Relaxed crystal structures

GeW8Se7S8 (P3m1), relaxed in r2SCAN+D4:
{"group": "P3m1", "cell": {"a": 6.446, "c": 12.976}, "sites": [["W", "1c", "2/3", "1/3", 0.2401], ["W", "3d", 0.1716, 0.8284, 0.2392], ["Ge", "1b", "1/3", "2/3", 0.3975], ["Se", "3d", 0.8328, 0.1672, 0.371], ["S", "1b", "1/3", "2/3", 0.119], ["S", "3d", 0.8344, 0.1656, 0.1231], ["W", "1b", "1/3", "2/3", 0.7641], ["W", "3d", 0.8333, 0.1667, 0.7648], ["Se", "1c", "2/3", "1/3", 0.6334], ["Se", "3d", 0.1663, 0.8337, 0.6333], ["S", "1c", "2/3", "1/3", 0.8825], ["S", "3d", 0.1669, 0.8331, 0.8824]]}

TiW7Se8S8 (P3m1), relaxed in r2SCAN+D4:
{"group": "P3m1", "cell": {"a": 6.527, "c": 12.732}, "sites": [["Ti", "1c", "2/3", "1/3", 0.2375], ["W", "3d", 0.1663, 0.8337, 0.2385], ["Se", "1b", "1/3", "2/3", 0.3708], ["Se", "3d", 0.8329, 0.1671, 0.3706], ["S", "1b", "1/3", "2/3", 0.1201], ["S", "3d", 0.8342, 0.1658, 0.1216], ["W", "1b", "1/3", "2/3", 0.7612], ["W", "3d", 0.8333, 0.1667, 0.7609], ["Se", "1c", "2/3", "1/3", 0.6283], ["Se", "3d", 0.1667, 0.8333, 0.6284], ["S", "1c", "2/3", "1/3", 0.8798], ["S", "3d", 0.1665, 0.8335, 0.8799]]}

W12Te2Se11S11 (P31m), relaxed in r2SCAN+D4:
{"group": "P31m", "cell": {"a": 5.643, "c": 26.266}, "sites": [["Te", "1a", 0, 0, 0.0522], ["S", "2b", "1/3", "2/3", 0.067], ["W", "3c", 0.3413, 0, 0.1249], ["Se", "1a", 0, 0, 0.1869], ["Se", "2b", "1/3", "2/3", 0.19], ["Se", "3c", 0.3332, 0, 0.3147], ["W", "1a", 0, 0, 0.379], ["W", "2b", "1/3", "2/3", 0.379], ["S", "3c", 0.3333, 0, 0.4369], ["S", "1a", 0, 0, 0.5571], ["S", "2b", "1/3", "2/3", 0.5557], ["W", "3c", 0.3366, 0, 0.6138], ["Te", "1a", 0, 0, 0.687], ["Se", "2b", "1/3", "2/3", 0.6783], ["Se", "3c", 0.334, 0, 0.8116], ["W", "1a", 0, 0, 0.8759], ["W", "2b", "1/3", "2/3", 0.8759], ["S", "3c", 0.3341, 0, 0.9338]]}

W12Po2Se11S11 (P31m), relaxed in r2SCAN+D4:
{"group": "P31m", "cell": {"a": 5.651, "c": 26.444}, "sites": [["Po", "1a", 0, 0, 0.05], ["S", "2b", "1/3", "2/3", 0.0692], ["W", "3c", 0.3424, 0, 0.1266], ["Se", "1a", 0, 0, 0.1876], ["Se", "2b", "1/3", "2/3", 0.1913], ["Se", "3c", 0.3331, 0, 0.3148], ["W", "1a", 0, 0, 0.3787], ["W", "2b", "1/3", "2/3", 0.3786], ["S", "3c", 0.3333, 0, 0.4361], ["S", "1a", 0, 0, 0.5557], ["S", "2b", "1/3", "2/3", 0.5538], ["W", "3c", 0.3374, 0, 0.6115], ["Po", "1a", 0, 0, 0.6887], ["Se", "2b", "1/3", "2/3", 0.6754], ["Se", "3c", 0.3343, 0, 0.8114], ["W", "1a", 0, 0, 0.8752], ["W", "2b", "1/3", "2/3", 0.8753], ["S", "3c", 0.3341, 0, 0.9327]]}

W6PoSe5S6 (C2/m), relaxed in r2SCAN+D4:
{"group": "C2/m", "cell": {"a": 5.645, "b": 9.777, "c": 26.278, "beta": 90.01}, "sites": [["S", "4i", 0.8332, 0, 0.0608], ["S", "8j", 0.8331, 0.3334, 0.0589], ["W", "4i", 0.1704, 0, 0.117], ["W", "8j", 0.1645, 0.3314, 0.117], ["Po", "4i", 0.8332, 0, 0.1948], ["Se", "8j", 0.8332, 0.3333, 0.1814], ["Se", "4i", 0.1679, 0, 0.3182], ["Se", "8j", 0.1659, 0.3327, 0.3182], ["W", "4i", 0.8333, 0, 0.3823], ["W", "8j", 0.8333, 0.3333, 0.3826], ["S", "4i", 0.1662, 0, 0.4403], ["S", "8j", 0.1669, 0.3336, 0.4403]]}

W12Po2Se11S11 (P3), relaxed in r2SCAN+D4:
{"group": "P3", "cell": {"a": 5.649, "c": 26.491}, "sites": [["Po", "1a", 0, 0, 0.0495], ["S", "1b", "1/3", "2/3", 0.0707], ["S", "1c", "2/3", "1/3", 0.0691], ["W", "3d", 0.3421, 0.0029, 0.1265], ["Se", "1a", 0, 0, 0.1875], ["Po", "1b", "1/3", "2/3", 0.2049], ["Se", "1c", "2/3", "1/3", 0.1912], ["Se", "3d", 0.3332, 0.0014, 0.3264], ["W", "1a", 0, 0, 0.3903], ["W", "1b", "1/3", "2/3", 0.3899], ["W", "1c", "2/3", "1/3", 0.3903], ["S", "3d", 0.3334, -0.0005, 0.4475], ["S", "1a", 0, 0, 0.5658], ["S", "1b", "1/3", "2/3", 0.5658], ["S", "1c", "2/3", "1/3", 0.5658], ["W", "3d", 0.3333, 0, 0.6232], ["Se", "1a", 0, 0, 0.6869], ["Se", "1b", "1/3", "2/3", 0.6869], ["Se", "1c", "2/3", "1/3", 0.6869], ["Se", "3d", 0.333, 0, 0.8117], ["W", "1a", 0, 0, 0.8756], ["W", "1b", "1/3", "2/3", 0.8754], ["W", "1c", "2/3", "1/3", 0.8754], ["S", "3d", 0.3345, 0, 0.9328]]}

W12Po2Se11S11 (Cm), relaxed in r2SCAN+D4:
{"group": "Cm", "cell": {"a": 5.651, "b": 9.788, "c": 26.412, "beta": 89.89}, "sites": [["Po", "2a", 0.0037, 0, 0.0496], ["S", "4b", 0.0034, 0.3334, 0.069], ["W", "2a", 0.3451, 0, 0.1264], ["W", "4b", 0.3318, 0.3289, 0.1264], ["Se", "2a", 0.0024, 0, 0.1876], ["Se", "4b", 0.0024, 0.3333, 0.1912], ["Se", "2a", 0.3344, 0, 0.3146], ["Se", "4b", 0.3347, 0.3335, 0.3146], ["W", "2a", 0.0007, 0, 0.3786], ["W", "4b", 0.0007, 0.3333, 0.3785], ["S", "2a", 0.3337, 0, 0.436], ["S", "4b", 0.3335, 0.3333, 0.436], ["S", "2a", -0.0003, 0, 0.5543], ["S", "4b", -0.0009, 0.3335, 0.5544], ["W", "2a", 0.3321, 0, 0.6121], ["W", "4b", 0.3321, 0.3333, 0.6118], ["Se", "2a", 0.9969, 0, 0.6757], ["Se", "4b", -0.0011, 0.3327, 0.6757], ["Po", "2a", 0.3304, 0, 0.7983], ["Se", "4b", 0.3308, 0.3335, 0.8117], ["W", "2a", 0.9928, 0, 0.8759], ["W", "4b", -0.0013, 0.3314, 0.8756], ["S", "2a", 0.3307, 0, 0.9316], ["S", "4b", 0.329, 0.3327, 0.9335]]}

W6PoSe6S5 (P31m), relaxed in r2SCAN+D4:
{"group": "P31m", "cell": {"a": 5.658, "c": 13.28}, "sites": [["Po", "1a", 0, 0, 0.0988], ["S", "2b", "1/3", "2/3", 0.1373], ["W", "3c", 0.3423, 0, 0.2515], ["Se", "1a", 0, 0, 0.3728], ["Se", "2b", "1/3", "2/3", 0.3802], ["Se", "3c", 0.3327, 0, 0.6251], ["W", "1a", 0, 0, 0.7526], ["W", "2b", "1/3", "2/3", 0.752], ["S", "3c", 0.3346, 0, 0.8664]]}
